Relaxed structures: Pm-3n V3Sn(110) on Pm-3m ZrIr3(110)

2 cells of V3Sn(110) on 3 of ZrIr3(110), with [1-10] along [1-11]; the film is strained by −2.0% and −2.0% in the plane and +2.5% along its normal. The learned potential PET-MAD placed the film on the substrate, for up to three pairs of terminations. DFT then relaxed up to 6 Å on each side of the interface, with the rest of the substrate held and the rest of the film rigid, and the same atoms of each slab alone.

The interface (45 Ir, 16 Sn, 48 V and 15 Zr atoms), relaxed in r2SCAN+rVV10:
124
Lattice="3.9427 5.5759 0 -7.8855 5.5759 0 0 0 40.32" pbc="T T F"
Zr -3.941 2.788 6.703
Zr 0.002 2.788 6.703
Zr -3.941 8.364 6.703
Ir -3.942 5.571 6.783
Ir 0.001 5.571 6.783
Ir -3.942 11.146 6.783
Ir -1.972 1.395 7.97
Ir -1.971 4.174 7.966
Ir 1.972 4.174 7.966
Ir -5.914 6.971 7.97
Ir -1.972 6.971 7.97
Ir -1.971 9.75 7.966
Zr 0 0 9.445
Ir 0 2.786 9.378
Zr -3.943 5.575 9.445
Zr 0 5.575 9.445
Ir -3.942 8.362 9.378
Ir 0 8.362 9.378
Ir -1.971 1.402 10.809
Ir -1.971 4.171 10.811
Ir 1.972 4.171 10.811
Ir -5.914 6.978 10.809
Ir -1.971 6.978 10.809
Ir -1.971 9.747 10.811
Ir 0 0 12.203
Zr -3.943 2.788 12.203
Zr 0 2.788 12.203
Ir -3.943 5.576 12.203
Ir 0 5.576 12.203
Zr -3.943 8.364 12.203
Ir -1.971 1.394 13.597
Ir -5.914 4.182 13.597
Ir -1.971 4.182 13.597
Ir 1.971 4.182 13.597
Ir -5.914 6.97 13.597
Ir -1.971 6.97 13.597
Ir 0.001 2.786 15.012
Zr -3.941 5.571 14.991
Zr 0.003 5.571 14.969
Ir -3.936 8.362 14.997
Ir -0.004 8.359 14.996
Zr -3.944 11.147 14.965
Ir -5.914 4.187 16.406
Ir -1.957 4.164 16.369
Ir 1.961 4.178 16.394
Ir -1.966 6.948 16.4
Ir -5.927 6.966 16.374
Ir 1.986 6.95 16.389
Zr 0.016 8.348 17.661
Zr -3.949 8.361 17.659
Zr 0.001 2.77 17.805
Ir 0.055 5.561 17.825
Ir 3.902 5.582 17.811
Ir -3.953 5.561 17.877
Ir -2.005 4.257 19.146
Ir -5.893 6.881 19.177
Ir -5.906 4.234 19.302
Ir 2.014 4.178 19.344
Ir -1.957 6.868 19.263
Ir 1.921 6.937 19.457
V -0.019 5.367 20.31
V -3.964 11.119 20.295
V -3.712 8.228 20.457
V -0.323 8.31 20.454
V -3.854 5.449 20.59
V 0.257 2.669 21.064
V -1.834 3.742 21.43
V -5.851 6.807 21.489
V 1.443 6.87 21.895
V 2.587 3.946 21.962
V -1.364 6.809 22.029
V -2.475 9.613 22.044
Sn -0.064 0.558 22.997
Sn -3.941 3.415 23.045
Sn 0.145 4.705 22.992
Sn -3.816 7.421 23.057
V 1.578 2.608 23.947
V -1.464 2.657 23.953
V -5.493 5.42 23.988
V -2.282 5.39 23.979
V 2.03 5.389 24.826
V 0.053 6.803 24.756
V -1.904 8.183 24.81
V -3.865 9.596 24.763
V 0.557 1.19 25.612
V -0.41 4.034 25.62
V -3.385 4.008 25.653
V -4.353 6.795 25.665
Sn -1.9 1.911 26.571
Sn 2.043 3.307 26.574
Sn -5.843 4.699 26.571
Sn -1.899 6.095 26.574
V 0.556 5.386 27.511
V 3.532 5.411 27.51
V -3.387 8.174 27.511
V -0.411 8.199 27.51
V 0.07 2.608 28.356
V -1.901 4.001 28.357
V -3.873 5.396 28.356
V -5.844 6.789 28.357
V 2.527 3.992 29.209
V -1.416 6.78 29.209
V 1.557 6.807 29.21
V -2.385 9.595 29.21
Sn 0.07 0.521 30.106
Sn -3.873 3.309 30.106
Sn 0.07 4.699 30.102
Sn -3.872 7.487 30.102
V -1.385 2.648 31.097
V 1.526 2.577 31.097
V -5.328 5.436 31.097
V -2.417 5.365 31.097
V 2.038 5.4 31.843
V 0.073 6.79 31.84
V -1.904 8.188 31.843
V -3.87 9.578 31.84
V 0.521 1.161 32.727
V -3.421 3.949 32.727
V -0.373 4.064 32.724
V -4.316 6.852 32.724
Sn -1.913 1.896 33.724
Sn 2.06 3.323 33.725
Sn -5.856 4.684 33.724
Sn -1.883 6.111 33.725

The strained slab of Pm-3n V3Sn(110) alone (16 Sn and 48 V atoms), relaxed in r2SCAN+rVV10:
64
Lattice="3.9427 5.5759 0 -7.8855 5.5759 0 0 0 26.88" pbc="T T F"
V 0.522 5.182 6.781
V 3.641 5.415 6.779
V -3.422 7.97 6.781
V -0.302 8.203 6.779
V 0.114 2.488 7.676
V -1.894 3.907 7.677
V -3.829 5.276 7.676
V -5.836 6.694 7.677
V 2.551 3.88 8.073
V -1.391 6.668 8.073
V 1.574 6.687 8.067
V -2.369 9.475 8.068
Sn 0.039 0.335 9.362
Sn -3.904 3.123 9.362
Sn 0.142 4.654 9.357
Sn -3.801 7.442 9.357
V 1.544 2.454 10.248
V -2.399 5.242 10.248
V -1.359 2.54 10.257
V -5.302 5.328 10.257
V 2.062 5.278 11.161
V 0.087 6.676 11.16
V -1.88 8.066 11.161
V -3.856 9.463 11.16
V 0.571 1.081 11.938
V -3.372 3.869 11.938
V -0.397 3.896 11.935
V -4.339 6.684 11.935
Sn -1.884 1.792 12.883
Sn 2.059 3.187 12.886
Sn -5.827 4.58 12.883
Sn -1.883 5.975 12.886
V 0.572 5.266 13.824
V 3.548 5.291 13.823
V -3.371 8.054 13.824
V -0.395 8.079 13.823
V 0.086 2.489 14.668
V -1.885 3.882 14.67
V -3.857 5.277 14.668
V -5.828 6.67 14.67
V 2.543 3.872 15.522
V -1.4 6.66 15.522
V 1.574 6.688 15.522
V -2.369 9.476 15.522
Sn 0.086 0.401 16.418
Sn -3.857 3.189 16.418
Sn 0.087 4.579 16.415
Sn -3.856 7.367 16.415
V -1.369 2.528 17.409
V 1.542 2.457 17.409
V -2.401 5.245 17.409
V -5.312 5.316 17.409
V 2.055 5.28 18.156
V 0.09 6.67 18.153
V -1.888 8.068 18.156
V -3.853 9.458 18.153
V 0.538 1.041 19.04
V -3.405 3.829 19.04
V -0.357 3.945 19.036
V -4.3 6.733 19.036
Sn -1.897 1.777 20.037
Sn 2.076 3.203 20.038
Sn -5.84 4.564 20.037
Sn -1.867 5.991 20.038
